Relaxed crystal structures

Bi2Al2Cr2O9 (Pbam), relaxed in r2SCAN:
{"group": "Pbam", "cell": {"a": 7.893, "b": 8.225, "c": 5.809}, "sites": [["Bi", "4g", 0.177, 0.3286, 0], ["Cr", "4e", 0, 0, 0.2617], ["Al", "4h", 0.1441, 0.6598, 0.5], ["O", "2d", 0, 0.5, 0.5], ["O", "4g", 0.1487, 0.0671, 0], ["O", "4h", 0.1451, 0.0902, 0.5], ["O", "8i", 0.1263, 0.7876, 0.251]]}

Bi2Mg2Si2O9 (Pbam), relaxed in r2SCAN:
{"group": "Pbam", "cell": {"a": 7.891, "b": 8.232, "c": 5.836}, "sites": [["Bi", "4g", 0.1932, 0.3043, 0], ["Mg", "4e", 0, 0, 0.2637], ["Si", "4h", 0.1433, 0.6473, 0.5], ["O", "2d", 0, 0.5, 0.5], ["O", "4g", 0.1598, 0.0458, 0], ["O", "4h", 0.1679, 0.0769, 0.5], ["O", "8i", 0.1117, 0.7602, 0.2686]]}

Bi2Al2V2O9 (Pbam), relaxed in r2SCAN:
{"group": "Pbam", "cell": {"a": 8.016, "b": 8.332, "c": 5.789}, "sites": [["Bi", "4g", 0.1838, 0.3224, 0], ["V", "4e", 0, 0, 0.2696], ["Al", "4h", 0.1412, 0.6571, 0.5], ["O", "2d", 0, 0.5, 0.5], ["O", "4g", 0.1483, 0.0636, 0], ["O", "4h", 0.1504, 0.0883, 0.5], ["O", "8i", 0.1242, 0.7838, 0.2526]]}

Bi2Mg2Ti2O9 (Pbam), relaxed in r2SCAN:
{"group": "Pbam", "cell": {"a": 8.055, "b": 8.461, "c": 6.125}, "sites": [["Bi", "4g", 0.1837, 0.3144, 0], ["Mg", "4e", 0, 0, 0.2506], ["Ti", "4h", 0.1515, 0.6649, 0.5], ["O", "2d", 0, 0.5, 0.5], ["O", "4g", 0.1558, 0.0662, 0], ["O", "4h", 0.1449, 0.0932, 0.5], ["O", "8i", 0.13, 0.785, 0.2494]]}

Li2Bi2Ta2O9 (Pbam), relaxed in r2SCAN:
{"group": "Pbam", "cell": {"a": 7.36, "b": 8.326, "c": 6.739}, "sites": [["Bi", "4g", 0.1701, 0.3174, 0], ["Li", "4e", 0, 0, 0.1948], ["Ta", "4h", 0.119, 0.7073, 0.5], ["O", "2d", 0, 0.5, 0.5], ["O", "4g", 0.1853, 0.0662, 0], ["O", "4h", 0.1332, 0.1642, 0.5], ["O", "8i", 0.1309, 0.803, 0.2459]]}

Bi2Al2Cr2O9 (Pbam), relaxed in r2SCAN:
{"group": "Pbam", "cell": {"a": 7.445, "b": 8.506, "c": 5.809}, "sites": [["Bi", "4g", 0.1427, 0.3323, 0], ["Al", "4e", 0, 0, 0.2558], ["Cr", "4h", 0.1361, 0.6806, 0.5], ["O", "2d", 0, 0.5, 0.5], ["O", "4g", 0.1426, 0.0809, 0], ["O", "4h", 0.1219, 0.1081, 0.5], ["O", "8i", 0.1521, 0.8226, 0.2494]]}
